Relaxed surfaces of LiSiB (P63mc)

Miller indices refer to the conventional cell with roughly a = 3.5 Å, c = 5.9 Å. A slab's termination, or an adsorbate's site, needn't be the most stable one. Unless it was free, the lattice is the bulk crystal's, which may come from another functional.

A (0001) slab (6 B, 6 Li and 6 Si atoms), relaxed in r2SCAN+rVV10 with the first 8 atoms held:
18
Lattice="3.5117 0 0 -1.7558 3.0412 0 0 0 30.0392" pbc="T T F"
Si 0 2.027 11.428
Li 0 0 12.821
B 0 2.027 13.646
Si 1.756 1.014 14.323
Li 0 0 15.716
B 1.756 1.014 16.541
Si 0 2.027 17.218
Li 0 0 18.612
Li 0 0 6.7
B 0 2.027 7.971
Si 1.756 1.014 8.336
Li 0 0 9.801
B 1.756 1.014 10.887
B 0 2.027 19.477
Si 1.756 1.014 20.123
Li 0 0 21.57
B 1.756 1.014 22.498
Si 0 2.027 22.981

A (10-10) slab (10 B, 10 Li and 10 Si atoms), relaxed in r2SCAN+rVV10:
30
Lattice="3.5117 0 0 0 5.7908 0 0 0 29.266" pbc="T T F"
Li 0 1.338 6.811
B 1.756 2.039 8.202
Si 1.756 0.089 8.274
Si 0 2.887 8.847
B 0 5.012 8.918
Li 1.756 4.156 10.042
Li 1.756 1.477 10.226
Si 0 0.005 11.046
B 0 2.23 11.099
Si 1.756 2.907 12.118
B 1.756 5.123 12.072
Li 0 1.378 13.118
Li 0 4.309 13.091
Si 1.756 0.006 14.124
B 1.756 2.22 14.142
Si 0 2.901 15.142
B 0 5.116 15.124
Li 1.756 4.273 16.148
Li 1.756 1.414 16.175
Si 0 0.012 17.148
B 0 2.228 17.194
Si 1.756 2.9 18.22
B 1.756 5.125 18.167
Li 0 4.372 19.04
Li 0 1.261 19.224
B 1.756 2.117 20.348
Si 1.756 5.782 20.419
Si 0 2.984 20.992
B 0 4.935 21.064
Li 1.756 4.234 22.455

A (10-13) slab (14 B, 14 Li and 14 Si atoms), relaxed in r2SCAN+rVV10 with the first 15 atoms held:
42
Lattice="3.5117 0 0 1.7558 10.8062 0 0 0 25.225" pbc="T T F"
Li 3.512 3.841 10.679
Si 1.756 5.502 11.405
Li 1.756 7.96 11.494
B 3.512 9.258 11.648
Si 1.756 10.477 11.676
B 1.756 3.427 11.919
Li 1.756 1.273 12.309
Si 3.512 2.934 13.034
Li 3.512 5.392 13.124
B 1.756 6.69 13.277
Si 3.512 7.909 13.306
B 3.512 0.859 13.549
Li 1.756 9.512 13.939
Si 1.756 0.366 14.664
Li 1.756 2.825 14.754
Li 3.512 2.452 6.836
Li 3.512 8.987 7.217
B 1.756 1.403 7.979
Si 3.512 0.268 8.237
B 1.756 3.188 8.26
Si 3.512 4.385 8.366
Li 1.756 6.485 8.476
B 1.756 8.906 8.687
Si 3.512 8.149 9.635
Li 3.512 10.538 9.873
Si 1.756 2.221 10.109
B 3.512 5.982 10.19
B 3.512 1.126 10.286
B 3.512 4.184 14.841
Si 1.756 5.356 14.928
B 3.512 9.115 15.173
Li 3.512 7.018 15.593
Li 3.512 1.017 16.268
Si 1.756 8.712 16.351
Si 3.512 3.375 16.753
B 1.756 6.462 16.773
B 1.756 2.27 17.095
Si 3.512 5.836 17.732
B 1.756 10.178 17.823
Si 1.756 0.346 17.871
Li 3.512 8.658 18.596
Li 1.756 4.267 18.689

A (11-20) slab (12 B, 12 Li and 12 Si atoms), relaxed in r2SCAN+rVV10:
36
Lattice="5.7908 0 0 0 6.0824 0 0 0 22.8392" pbc="T T F"
Li 4.233 2.875 6.622
Li 1.337 3.207 6.622
Si 0.132 0.863 7.123
Si 3.027 5.22 7.123
B 2.089 0.922 7.189
B 4.985 5.161 7.189
B 5.076 2.043 8.717
Si 2.88 2.077 8.682
B 2.181 4.039 8.717
Si 5.775 4.006 8.682
Li 4.255 0.098 8.948
Li 1.36 5.984 8.948
Li 4.273 3.029 10.483
Li 1.378 3.053 10.483
Si 0.007 1.022 10.563
B 2.217 1.015 10.551
Si 2.902 5.061 10.563
B 5.112 5.068 10.551
Si 2.902 2.02 12.276
B 5.112 2.027 12.288
Si 0.007 4.063 12.276
B 2.217 4.056 12.288
Li 1.378 0.012 12.356
Li 4.273 6.07 12.356
Li 1.36 2.943 13.891
Li 4.255 3.14 13.891
B 2.181 0.998 14.123
B 5.076 5.084 14.123
Si 5.775 0.965 14.158
Si 2.88 5.118 14.158
B 4.985 2.12 15.65
B 2.089 3.963 15.65
Si 3.027 2.179 15.716
Si 0.132 3.904 15.716
Li 1.337 0.166 16.217
Li 4.233 5.917 16.217
